Relaxed structures from a DFT study of SiCl3F adsorbed on Si-terminated PtSi(011) (axes b < a < c)

They can include metastable forms and reference structures, such as a clean host or a free molecule. Learned potentials proposed many of the starting structures, and made any amorphous part.

A slab (Cl3FPt48Si49), relaxed in rev-vdW-DF2 with the first 48 atoms held:
101
Lattice="13.2958 0 0 -5.9615 11.8844 0 0 0 27.5" pbc="T T F"
Si 6.135 1.099 6
Si 12.101 1.52 6
Si 1.321 4.07 6
Si 7.286 4.491 6
Si -3.494 7.041 6
Si 2.472 7.462 6
Si 4.988 10.012 6
Si -2.342 10.433 6
Pt 3.877 0.831 6.859
Pt 8.06 2.352 6.859
Pt -0.938 3.802 6.859
Pt 3.245 5.323 6.859
Pt 7.544 6.773 6.859
Pt -1.569 8.294 6.859
Pt 2.729 9.744 6.859
Pt 6.912 11.265 6.859
Pt 10.164 0.376 7.21
Pt 1.167 1.826 7.21
Pt 5.35 3.347 7.21
Pt 9.648 4.797 7.21
Pt 0.535 6.318 7.21
Pt 4.834 7.768 7.21
Pt -4.279 9.289 7.21
Pt 0.019 10.739 7.21
Si 7.906 0.108 8.069
Si 10.422 2.658 8.069
Si 3.091 3.079 8.069
Si 5.607 5.629 8.069
Si -1.723 6.051 8.069
Si 0.793 8.601 8.069
Si 6.758 9.022 8.069
Si -4.021 11.572 8.069
Si 4.608 0.151 9.099
Si 7.124 2.701 9.099
Si -0.206 3.122 9.099
Si 2.31 5.672 9.099
Si 8.275 6.093 9.099
Si -2.505 8.643 9.099
Si 3.461 9.065 9.099
Si 5.977 11.615 9.099
Pt 0.567 0.984 9.958
Pt 4.866 2.433 9.958
Pt 9.049 3.955 9.958
Pt 0.051 5.405 9.958
Pt 4.234 6.926 9.958
Pt 8.533 8.376 9.958
Pt -0.58 9.897 9.958
Pt 3.719 11.347 9.958
Pt 6.953 0.474 10.266
Pt 11.175 1.971 10.267
Pt 2.139 3.445 10.265
Pt 6.362 4.941 10.266
Pt -2.676 6.416 10.266
Pt 1.546 7.913 10.265
Pt 5.805 9.387 10.267
Pt -3.268 10.884 10.266
Si 2.845 1.301 11.12
Si 8.944 1.64 11.122
Si -1.97 4.273 11.12
Si 4.13 4.613 11.115
Si 6.512 7.244 11.12
Si -0.686 7.584 11.12
Si 1.697 10.215 11.121
Si 7.796 10.554 11.121
Si -0.437 1.226 12.289
Si 5.536 1.645 12.287
Si 8.048 4.197 12.289
Si 0.717 4.616 12.289
Si 3.229 7.17 12.288
Si 9.2 7.59 12.289
Si -1.584 10.142 12.289
Si 4.386 10.559 12.289
Pt 1.544 2.427 13.044
Pt 5.722 3.955 13.045
Pt 10.027 5.402 13.048
Pt 0.902 6.927 13.042
Pt 5.211 8.371 13.049
Pt -3.91 9.899 13.049
Pt 0.398 11.343 13.048
Pt 10.534 0.983 13.05
Pt 3.577 0.429 13.2
Pt 7.837 1.904 13.201
Pt -1.24 3.399 13.199
Pt 3.019 4.872 13.191
Pt 7.245 6.372 13.198
Pt -1.795 7.849 13.199
Pt 2.428 9.342 13.2
Pt 6.688 10.817 13.2
Si 1.295 0.173 14.168
Si 3.817 2.72 14.156
Si 9.777 3.144 14.167
Si -1.003 5.694 14.161
Si 4.963 6.112 14.155
Si 7.481 8.663 14.165
Si 0.146 9.087 14.166
Si 2.668 11.633 14.165
Cl 2.104 6.867 16.923
Cl 1.042 3.703 16.954
Cl 4.248 4.393 17.566
Si 2.333 5.038 17.772
F 2.015 5.16 19.322

A slab (Cl3FPt48Si49), relaxed in rev-vdW-DF2 with the first 48 atoms held:
101
Lattice="13.2958 0 0 -5.9615 11.8844 0 0 0 27.5" pbc="T T F"
Si 6.135 1.099 6
Si 12.101 1.52 6
Si 1.321 4.07 6
Si 7.286 4.491 6
Si -3.494 7.041 6
Si 2.472 7.462 6
Si 4.988 10.012 6
Si -2.342 10.433 6
Pt 3.877 0.831 6.859
Pt 8.06 2.352 6.859
Pt -0.938 3.802 6.859
Pt 3.245 5.323 6.859
Pt 7.544 6.773 6.859
Pt -1.569 8.294 6.859
Pt 2.729 9.744 6.859
Pt 6.912 11.265 6.859
Pt 10.164 0.376 7.21
Pt 1.167 1.826 7.21
Pt 5.35 3.347 7.21
Pt 9.648 4.797 7.21
Pt 0.535 6.318 7.21
Pt 4.834 7.768 7.21
Pt -4.279 9.289 7.21
Pt 0.019 10.739 7.21
Si 7.906 0.108 8.069
Si 10.422 2.658 8.069
Si 3.091 3.079 8.069
Si 5.607 5.629 8.069
Si -1.723 6.051 8.069
Si 0.793 8.601 8.069
Si 6.758 9.022 8.069
Si -4.021 11.572 8.069
Si 4.608 0.151 9.099
Si 7.124 2.701 9.099
Si -0.206 3.122 9.099
Si 2.31 5.672 9.099
Si 8.275 6.093 9.099
Si -2.505 8.643 9.099
Si 3.461 9.065 9.099
Si 5.977 11.615 9.099
Pt 0.567 0.984 9.958
Pt 4.866 2.433 9.958
Pt 9.049 3.955 9.958
Pt 0.051 5.405 9.958
Pt 4.234 6.926 9.958
Pt 8.533 8.376 9.958
Pt -0.58 9.897 9.958
Pt 3.719 11.347 9.958
Pt 6.953 0.474 10.265
Pt 11.176 1.971 10.266
Pt 2.138 3.446 10.266
Pt 6.361 4.941 10.267
Pt -2.676 6.416 10.267
Pt 1.547 7.912 10.266
Pt 5.806 9.387 10.266
Pt -3.268 10.885 10.266
Si 2.845 1.303 11.115
Si 8.944 1.641 11.121
Si -1.97 4.273 11.122
Si 4.129 4.612 11.12
Si 6.512 7.244 11.122
Si -0.685 7.583 11.12
Si 1.699 10.215 11.12
Si 7.796 10.554 11.12
Si -0.438 1.228 12.288
Si 5.535 1.644 12.287
Si 8.046 4.197 12.289
Si 0.717 4.619 12.289
Si 3.233 7.17 12.289
Si 9.2 7.587 12.289
Si -1.584 10.138 12.289
Si 4.388 10.559 12.289
Pt 10.534 0.985 13.048
Pt 1.544 2.431 13.045
Pt 5.721 3.954 13.049
Pt 10.026 5.4 13.05
Pt 0.907 6.928 13.048
Pt 5.214 8.371 13.049
Pt -3.91 9.896 13.045
Pt 0.4 11.34 13.042
Pt 3.575 0.427 13.192
Pt 7.836 1.902 13.2
Pt -1.238 3.402 13.201
Pt 3.021 4.876 13.198
Pt 7.244 6.371 13.2
Pt -1.794 7.844 13.199
Pt 2.433 9.343 13.199
Pt 6.689 10.818 13.2
Si 1.294 0.175 14.158
Si 3.812 2.72 14.152
Si 9.775 3.143 14.165
Si -1 5.692 14.167
Si 4.963 6.114 14.165
Si 7.483 8.663 14.168
Si 0.151 9.084 14.16
Si 2.67 11.633 14.166
Cl 5.837 0.618 16.915
Cl -2.431 10.092 16.966
Cl 2.648 1.369 17.559
Si -1.849 11.861 17.771
F -1.591 11.647 19.322

A slab (Cl3FPt48Si49), relaxed in rev-vdW-DF2 with the first 48 atoms held:
101
Lattice="13.2958 0 0 -5.9615 11.8844 0 0 0 27.5" pbc="T T F"
Si 6.135 1.099 6
Si 12.101 1.52 6
Si 1.321 4.07 6
Si 7.286 4.491 6
Si -3.494 7.041 6
Si 2.472 7.462 6
Si 4.988 10.012 6
Si -2.342 10.433 6
Pt 3.877 0.831 6.859
Pt 8.06 2.352 6.859
Pt -0.938 3.802 6.859
Pt 3.245 5.323 6.859
Pt 7.544 6.773 6.859
Pt -1.569 8.294 6.859
Pt 2.729 9.744 6.859
Pt 6.912 11.265 6.859
Pt 10.164 0.376 7.21
Pt 1.167 1.826 7.21
Pt 5.35 3.347 7.21
Pt 9.648 4.797 7.21
Pt 0.535 6.318 7.21
Pt 4.834 7.768 7.21
Pt -4.279 9.289 7.21
Pt 0.019 10.739 7.21
Si 7.906 0.108 8.069
Si 10.422 2.658 8.069
Si 3.091 3.079 8.069
Si 5.607 5.629 8.069
Si -1.723 6.051 8.069
Si 0.793 8.601 8.069
Si 6.758 9.022 8.069
Si -4.021 11.572 8.069
Si 4.608 0.151 9.099
Si 7.124 2.701 9.099
Si -0.206 3.122 9.099
Si 2.31 5.672 9.099
Si 8.275 6.093 9.099
Si -2.505 8.643 9.099
Si 3.461 9.065 9.099
Si 5.977 11.615 9.099
Pt 0.567 0.984 9.958
Pt 4.866 2.433 9.958
Pt 9.049 3.955 9.958
Pt 0.051 5.405 9.958
Pt 4.234 6.926 9.958
Pt 8.533 8.376 9.958
Pt -0.58 9.897 9.958
Pt 3.719 11.347 9.958
Pt 6.953 0.474 10.266
Pt 11.175 1.971 10.266
Pt 2.138 3.445 10.266
Pt 6.361 4.942 10.266
Pt -2.675 6.416 10.266
Pt 1.547 7.912 10.266
Pt 5.806 9.386 10.266
Pt -3.268 10.884 10.265
Si 2.844 1.303 11.12
Si 8.943 1.641 11.121
Si -1.97 4.273 11.121
Si 4.129 4.611 11.122
Si 6.512 7.244 11.121
Si -0.685 7.584 11.115
Si 1.699 10.215 11.119
Si 7.795 10.555 11.12
Si -0.437 1.229 12.288
Si 5.533 1.647 12.289
Si 8.046 4.199 12.289
Si 0.72 4.616 12.289
Si 3.234 7.168 12.288
Si 9.2 7.587 12.29
Si -1.587 10.142 12.287
Si 4.386 10.561 12.288
Pt 10.533 0.986 13.048
Pt 1.545 2.429 13.049
Pt 5.721 3.956 13.049
Pt 0.908 6.926 13.045
Pt 5.213 8.373 13.048
Pt -3.912 9.899 13.044
Pt 0.397 11.343 13.046
Pt 10.027 5.4 13.05
Pt 3.576 0.43 13.198
Pt 7.835 1.904 13.2
Pt -1.237 3.401 13.2
Pt 3.022 4.874 13.201
Pt 7.244 6.372 13.201
Pt -1.795 7.844 13.192
Pt 2.433 9.343 13.197
Pt 6.687 10.819 13.199
Si 0.151 9.083 14.144
Si 1.293 0.175 14.165
Si 3.816 2.719 14.167
Si 9.776 3.145 14.165
Si -0.999 5.693 14.165
Si 4.963 6.115 14.166
Si 7.48 8.665 14.16
Si 2.666 11.634 14.166
F -3.355 7.843 16.584
Cl -2.134 10.508 16.925
Cl -0.6 7.615 17.591
Si -2.375 8.602 17.579
Cl -3.211 8.584 19.426

A slab (Cl3FPt48Si49), relaxed in rev-vdW-DF2 with the first 48 atoms held:
101
Lattice="13.2958 0 0 -5.9615 11.8844 0 0 0 27.5" pbc="T T F"
Si 6.135 1.099 6
Si 12.101 1.52 6
Si 1.321 4.07 6
Si 7.286 4.491 6
Si -3.494 7.041 6
Si 2.472 7.462 6
Si 4.988 10.012 6
Si -2.342 10.433 6
Pt 3.877 0.831 6.859
Pt 8.06 2.352 6.859
Pt -0.938 3.802 6.859
Pt 3.245 5.323 6.859
Pt 7.544 6.773 6.859
Pt -1.569 8.294 6.859
Pt 2.729 9.744 6.859
Pt 6.912 11.265 6.859
Pt 10.164 0.376 7.21
Pt 1.167 1.826 7.21
Pt 5.35 3.347 7.21
Pt 9.648 4.797 7.21
Pt 0.535 6.318 7.21
Pt 4.834 7.768 7.21
Pt -4.279 9.289 7.21
Pt 0.019 10.739 7.21
Si 7.906 0.108 8.069
Si 10.422 2.658 8.069
Si 3.091 3.079 8.069
Si 5.607 5.629 8.069
Si -1.723 6.051 8.069
Si 0.793 8.601 8.069
Si 6.758 9.022 8.069
Si -4.021 11.572 8.069
Si 4.608 0.151 9.099
Si 7.124 2.701 9.099
Si -0.206 3.122 9.099
Si 2.31 5.672 9.099
Si 8.275 6.093 9.099
Si -2.505 8.643 9.099
Si 3.461 9.065 9.099
Si 5.977 11.615 9.099
Pt 0.567 0.984 9.958
Pt 4.866 2.433 9.958
Pt 9.049 3.955 9.958
Pt 0.051 5.405 9.958
Pt 4.234 6.926 9.958
Pt 8.533 8.376 9.958
Pt -0.58 9.897 9.958
Pt 3.719 11.347 9.958
Pt 6.953 0.473 10.267
Pt 11.176 1.97 10.266
Pt 2.139 3.445 10.266
Pt 6.361 4.941 10.266
Pt -2.676 6.416 10.266
Pt 1.547 7.913 10.266
Pt 5.806 9.387 10.266
Pt -3.268 10.884 10.266
Si 2.846 1.302 11.117
Si 8.944 1.641 11.12
Si -1.97 4.273 11.118
Si 4.129 4.613 11.119
Si 6.511 7.244 11.121
Si -0.685 7.583 11.119
Si 1.698 10.215 11.121
Si 7.796 10.555 11.122
Si -0.437 1.229 12.29
Si 5.536 1.645 12.285
Si 8.044 4.199 12.288
Si 0.719 4.617 12.29
Si 3.232 7.17 12.289
Si 9.198 7.591 12.288
Si -1.581 10.141 12.288
Si 4.387 10.561 12.289
Pt 1.546 2.43 13.045
Pt 5.72 3.956 13.049
Pt 10.024 5.403 13.047
Pt 0.905 6.929 13.047
Pt 5.212 8.373 13.048
Pt -3.908 9.899 13.049
Pt 0.4 11.342 13.049
Pt 10.533 0.986 13.05
Pt 3.579 0.427 13.195
Pt 7.835 1.905 13.198
Pt -1.24 3.402 13.196
Pt 3.022 4.876 13.197
Pt 7.243 6.373 13.2
Pt -1.795 7.849 13.197
Pt 2.431 9.343 13.201
Pt 6.688 10.819 13.201
Si 1.298 0.173 14.16
Si 3.818 2.717 14.152
Si 9.771 3.147 14.164
Si -1.004 5.696 14.155
Si 4.962 6.116 14.168
Si 7.481 8.665 14.165
Si 0.148 9.086 14.167
Si 2.669 11.634 14.166
Cl -0.71 2.318 16.899
Cl 1.496 4.827 16.942
Cl 2.504 1.704 17.539
Si 0.986 3.037 17.75
F 0.72 3.245 19.301

A slab (Cl3FPt48Si49), relaxed in rev-vdW-DF2 with the first 48 atoms held:
101
Lattice="13.2958 0 0 -5.9615 11.8844 0 0 0 27.5" pbc="T T F"
Si 6.135 1.099 6
Si 12.101 1.52 6
Si 1.321 4.07 6
Si 7.286 4.491 6
Si -3.494 7.041 6
Si 2.472 7.462 6
Si 4.988 10.012 6
Si -2.342 10.433 6
Pt 3.877 0.831 6.859
Pt 8.06 2.352 6.859
Pt -0.938 3.802 6.859
Pt 3.245 5.323 6.859
Pt 7.544 6.773 6.859
Pt -1.569 8.294 6.859
Pt 2.729 9.744 6.859
Pt 6.912 11.265 6.859
Pt 10.164 0.376 7.21
Pt 1.167 1.826 7.21
Pt 5.35 3.347 7.21
Pt 9.648 4.797 7.21
Pt 0.535 6.318 7.21
Pt 4.834 7.768 7.21
Pt -4.279 9.289 7.21
Pt 0.019 10.739 7.21
Si 7.906 0.108 8.069
Si 10.422 2.658 8.069
Si 3.091 3.079 8.069
Si 5.607 5.629 8.069
Si -1.723 6.051 8.069
Si 0.793 8.601 8.069
Si 6.758 9.022 8.069
Si -4.021 11.572 8.069
Si 4.608 0.151 9.099
Si 7.124 2.701 9.099
Si -0.206 3.122 9.099
Si 2.31 5.672 9.099
Si 8.275 6.093 9.099
Si -2.505 8.643 9.099
Si 3.461 9.065 9.099
Si 5.977 11.615 9.099
Pt 0.567 0.984 9.958
Pt 4.866 2.433 9.958
Pt 9.049 3.955 9.958
Pt 0.051 5.405 9.958
Pt 4.234 6.926 9.958
Pt 8.533 8.376 9.958
Pt -0.58 9.897 9.958
Pt 3.719 11.347 9.958
Pt 6.953 0.473 10.267
Pt 11.175 1.97 10.266
Pt 2.138 3.445 10.266
Pt 6.361 4.942 10.267
Pt -2.675 6.416 10.265
Pt 1.548 7.912 10.266
Pt 5.805 9.387 10.266
Pt -3.268 10.884 10.264
Si 2.845 1.302 11.121
Si 8.943 1.641 11.121
Si -1.969 4.272 11.12
Si 4.13 4.611 11.122
Si 6.511 7.244 11.12
Si -0.684 7.584 11.115
Si 1.697 10.215 11.12
Si 7.795 10.555 11.12
Si -0.437 1.228 12.289
Si 5.533 1.646 12.289
Si 8.045 4.197 12.289
Si 0.721 4.616 12.287
Si 3.233 7.168 12.289
Si 9.198 7.587 12.289
Si -1.585 10.141 12.288
Si 4.386 10.56 12.289
Pt 10.533 0.986 13.049
Pt 1.545 2.429 13.048
Pt 10.026 5.398 13.043
Pt 0.907 6.926 13.046
Pt 5.212 8.373 13.048
Pt -3.912 9.898 13.041
Pt 0.396 11.342 13.049
Pt 5.72 3.955 13.05
Pt 3.575 0.429 13.2
Pt 7.835 1.903 13.2
Pt -1.238 3.401 13.2
Pt 3.022 4.875 13.201
Pt 7.242 6.37 13.199
Pt -1.795 7.843 13.191
Pt 2.43 9.342 13.198
Pt 6.687 10.819 13.199
Si 1.293 0.174 14.166
Si 3.815 2.719 14.165
Si 9.776 3.144 14.169
Si -0.997 5.691 14.155
Si 4.963 6.115 14.167
Si 7.479 8.664 14.162
Si 0.148 9.083 14.156
Si 2.667 11.634 14.165
Cl -2.766 9.777 16.916
Cl 9.526 6.595 16.965
Cl -0.575 7.345 17.569
Si -2.502 7.957 17.774
F -2.819 8.081 19.324
